Relaxed point defects in ZrS2 (P-3m1)

Each is one defect in a periodic cell, named by the atoms that it adds and removes. Nearby atoms may have rearranged, and its site needn't be the most stable one. Unless it was free, the lattice is the bulk crystal's, which may come from another functional.

Mn in place of one Zr atom (MnS36Zr17, charge +3, atomic moments summing to 2.3 μB), loosely relaxed in r2SCAN+rVV10:
54
Lattice="11.0232 0 0 5.5116 9.5464 0 0 0 11.7226" pbc="T T T"
Zr 3.654 0.002 0.023
Zr 7.356 0.002 0.037
Mn 11.011 0.007 0.042
Zr 5.498 3.188 0.003
Zr 9.183 3.174 0.035
Zr 12.852 3.176 0.038
Zr 7.333 6.381 0.016
Zr 11.022 6.367 0.043
Zr 14.702 6.378 0.029
S 11.012 1.966 1.401
S 7.207 8.56 1.392
S 14.822 8.563 1.406
S 3.677 2.121 1.467
S 7.328 2.131 1.468
S 5.511 5.305 1.46
S 9.163 5.307 1.481
S 12.862 5.303 1.487
S 11.009 8.502 1.485
S 1.849 1.056 4.382
S 5.532 1.061 4.38
S 9.199 1.059 4.387
S 3.692 4.237 4.384
S 7.364 4.233 4.38
S 11.034 4.23 4.379
S 5.525 7.425 4.383
S 9.2 7.422 4.37
S 12.88 7.429 4.375
Zr 0.012 0 5.84
Zr 3.69 0 5.824
Zr 1.852 3.181 5.833
Zr 5.524 3.181 5.835
Zr 9.197 3.182 5.839
Zr 3.684 6.361 5.831
Zr 7.362 6.359 5.824
Zr 11.038 6.363 5.82
Zr 12.87 9.545 5.836
S 3.687 2.116 7.28
S 7.362 2.119 7.287
S 11.036 2.123 7.286
S 5.528 5.307 7.279
S 9.203 5.309 7.275
S 12.868 5.304 7.275
S 7.369 8.48 7.274
S 11.032 8.48 7.275
S 14.709 8.485 7.281
S 5.508 1.048 10.297
S 3.652 4.249 10.294
S 7.357 4.244 10.293
S 11.016 4.242 10.324
S 9.187 7.422 10.309
S 12.855 7.429 10.316
S 1.679 0.981 10.402
S 9.32 0.985 10.402
S 5.502 7.59 10.391

Mn in place of one Zr atom (MnS36Zr17, charge +1, atomic moments summing to 2.3 μB), loosely relaxed in r2SCAN+rVV10:
54
Lattice="11.0232 0 0 5.5116 9.5464 0 0 0 11.7226" pbc="T T T"
Mn 0.009 0.004 0.014
Zr 7.371 0.009 0.005
Zr 1.837 3.181 0.007
Zr 9.194 3.171 0.006
Zr 3.688 6.381 0.005
Zr 7.357 6.385 0.006
Zr 11.025 6.368 0.032
Zr 9.183 9.535 0.008
S 11.028 1.969 1.37
S 3.682 2.118 1.439
S 7.356 2.126 1.448
S 5.524 5.309 1.437
S 7.226 8.561 1.382
S 14.83 8.561 1.376
S 9.188 5.298 1.463
S 12.872 5.304 1.462
S 11.036 8.498 1.464
S 1.837 1.06 4.411
S 5.51 1.068 4.411
S 9.182 1.061 4.412
S 3.677 4.238 4.413
S 7.342 4.236 4.408
S 11.021 4.236 4.395
S 5.51 7.421 4.408
S 9.177 7.424 4.399
S 12.865 7.425 4.395
Zr 11.022 6.364 5.838
Zr 5.513 3.184 5.865
Zr 9.183 3.188 5.852
Zr 12.857 3.185 5.853
Zr 7.348 6.357 5.852
Zr 14.694 6.362 5.852
Zr 9.189 9.543 5.853
Zr 12.853 9.542 5.851
Zr 16.533 9.545 5.855
S 3.666 2.119 7.304
S 7.354 2.116 7.304
S 11.018 2.123 7.298
S 5.507 5.312 7.308
S 9.192 5.31 7.294
S 12.853 5.308 7.294
S 7.349 8.482 7.295
S 11.021 8.476 7.295
S 14.693 8.485 7.296
S 5.515 1.052 10.277
S 3.68 4.243 10.278
S 7.362 4.249 10.279
S 11.028 4.248 10.298
S 9.203 7.42 10.288
S 12.864 7.429 10.299
S 1.714 0.983 10.373
S 9.329 0.987 10.364
S 5.524 7.575 10.368
Zr 5.52 3.18 11.72

Mn in place of one Zr atom (MnS36Zr17, charge -1, atomic moments summing to 3.8 μB), loosely relaxed in r2SCAN+rVV10:
54
Lattice="11.0232 0 0 5.5116 9.5464 0 0 0 11.7226" pbc="T T T"
Zr 11.048 6.383 0.048
Zr 9.218 3.169 0.052
Zr 12.808 3.156 0.099
Zr 9.129 9.526 0.052
S 14.824 8.547 1.334
S 7.332 2.114 1.43
S 5.507 5.299 1.402
S 9.162 5.326 1.445
S 12.908 5.345 1.445
S 7.28 8.507 1.398
S 11.055 8.503 1.448
S 3.703 2.127 1.465
S 11.021 2.119 1.476
S 1.844 1.062 4.425
S 5.512 1.068 4.418
S 9.182 1.065 4.425
S 3.68 4.235 4.425
S 7.346 4.237 4.415
S 11.024 4.242 4.419
S 5.517 7.424 4.418
S 9.181 7.427 4.415
S 12.865 7.429 4.411
Zr 0.002 0.001 5.861
Zr 3.682 0 5.861
Zr 7.344 0.002 5.861
Zr 5.518 3.18 5.872
Zr 9.184 3.187 5.864
Zr 12.858 3.183 5.869
Zr 3.678 6.363 5.854
Zr 7.351 6.356 5.859
Zr 11.024 6.367 5.852
S 3.675 2.12 7.31
S 7.356 2.117 7.311
S 11.019 2.124 7.306
S 5.511 5.304 7.305
S 9.193 5.309 7.304
S 12.859 5.309 7.3
S 7.356 8.48 7.297
S 11.026 8.48 7.304
S 14.695 8.485 7.296
S 5.523 7.426 10.243
S 5.489 1.044 10.273
S 9.262 1.042 10.321
S 3.636 4.202 10.275
S 7.38 4.222 10.277
S 11.039 4.246 10.323
S 9.209 7.436 10.293
S 12.844 7.421 10.261
S 1.718 0.998 10.387
Zr 3.741 6.389 11.624
Mn 0.002 0 11.721
Zr 7.415 0.025 11.671
Zr 5.493 3.164 11.674
Zr 7.324 6.378 11.67

Mn in place of one Zr atom (MnS36Zr17, atomic moments summing to 3 μB), loosely relaxed in r2SCAN+rVV10:
54
Lattice="11.0232 0 0 5.5116 9.5464 0 0 0 11.7226" pbc="T T T"
Mn 0.007 0.005 0.003
Zr 3.657 0.004 0.002
Zr 7.38 0.012 0.001
Zr 1.84 3.164 0
Zr 9.194 3.161 0
Zr 11.025 6.37 0.035
S 11.028 1.971 1.364
S 3.691 2.125 1.437
S 7.344 2.129 1.439
S 5.52 5.297 1.434
S 12.875 5.298 1.448
S 7.223 8.56 1.37
S 14.833 8.561 1.37
S 9.182 5.296 1.451
S 11.031 8.506 1.451
S 1.839 1.058 4.417
S 5.511 1.067 4.419
S 9.184 1.06 4.417
S 3.681 4.237 4.424
S 7.343 4.238 4.417
S 11.021 4.234 4.41
S 5.513 7.424 4.417
S 9.178 7.427 4.411
S 12.866 7.428 4.409
Zr 11.024 6.364 5.848
Zr -0.001 0 5.859
Zr 3.675 0.001 5.859
Zr 7.348 0.002 5.859
Zr 1.836 3.177 5.86
Zr 5.516 3.18 5.872
Zr 9.182 3.18 5.859
Zr 3.677 6.365 5.859
Zr 7.345 6.359 5.859
S 3.673 2.119 7.311
S 7.354 2.115 7.314
S 11.02 2.122 7.302
S 5.51 5.305 7.313
S 9.191 5.304 7.298
S 12.858 5.304 7.296
S 7.352 8.481 7.299
S 11.024 8.48 7.298
S 14.695 8.485 7.301
S 9.325 0.988 10.35
S 5.517 1.052 10.274
S 3.675 4.248 10.271
S 7.359 4.248 10.272
S 11.03 4.248 10.303
S 9.193 7.428 10.296
S 12.865 7.428 10.301
S 5.521 7.571 10.349
S 1.71 0.985 10.351
Zr 5.516 3.183 11.702
Zr 3.699 6.386 11.721
Zr 7.339 6.385 11.72
